Relaxed crystal structures

CuAlS2 (I-42d), relaxed in PBEsol:
{"group": "I-42d", "cell": {"a": 5.254, "c": 10.462}, "sites": [["Cu", "4a", 0, 0, 0], ["Al", "4b", 0, 0, 0.5], ["S", "8d", 0.2515, 0.25, 0.125]]}

Be2Al2S5 (C2), relaxed in r2SCAN:
{"group": "I2", "cell": {"a": 7.961, "b": 5.095, "c": 8.107, "beta": 88.8}, "sites": [["Be", "4c", 0.3901, 0, 0.2034], ["Al", "4c", 0.2051, 0.022, 0.5971], ["S", "2b", 0.5, 0.2388, 0], ["S", "4c", 0.9108, 0.2729, 0.2019], ["S", "4c", 0.2998, 0.2581, 0.3849]]}

AlBS3 (Cc), relaxed in r2SCAN:
{"group": "Cc", "cell": {"a": 5.921, "b": 10.848, "c": 5.739, "beta": 100.76}, "sites": [["Al", "4a", 0, 0.7498, 0], ["B", "4a", 0.0331, 0.425, 0.0079], ["S", "4a", 0.404, 0.0656, 0.1601], ["S", "4a", 0.3493, 0.4196, 0.1081], ["S", "4a", 0.3942, 0.7729, 0.1007]]}

Be2Al2S5 (P1), relaxed in r2SCAN:
{"group": "P1", "cell": {"a": 6.229, "b": 6.24, "c": 5.109, "alpha": 65.4, "beta": 65.64, "gamma": 80.2}, "sites": [["Be", "1a", 0.6, 0.2, 0.6], ["Be", "1a", 0.7945, 0.6091, 0.8276], ["Al", "1a", 0.4021, 0.816, 0.3921], ["Al", "1a", 0.1776, 0.4084, 0.2271], ["S", "1a", 0.5057, 0.4983, 0.7615], ["S", "1a", 0.0768, 0.7109, 0.385], ["S", "1a", 0.8759, 0.3165, 0.167], ["S", "1a", 0.3002, 0.1079, 0.5707], ["S", "1a", 0.6964, 0.9107, 0.9294]]}

Be2Al2S5 (C2), relaxed in PBEsol:
{"group": "I2", "cell": {"a": 7.898, "b": 5.053, "c": 8.054, "beta": 88.69}, "sites": [["Be", "4c", 0.3905, 0, 0.2032], ["Al", "4c", 0.206, 0.0221, 0.5968], ["S", "2b", 0.5, 0.2345, 0], ["S", "4c", 0.9143, 0.2678, 0.1986], ["S", "4c", 0.3034, 0.2634, 0.3847]]}
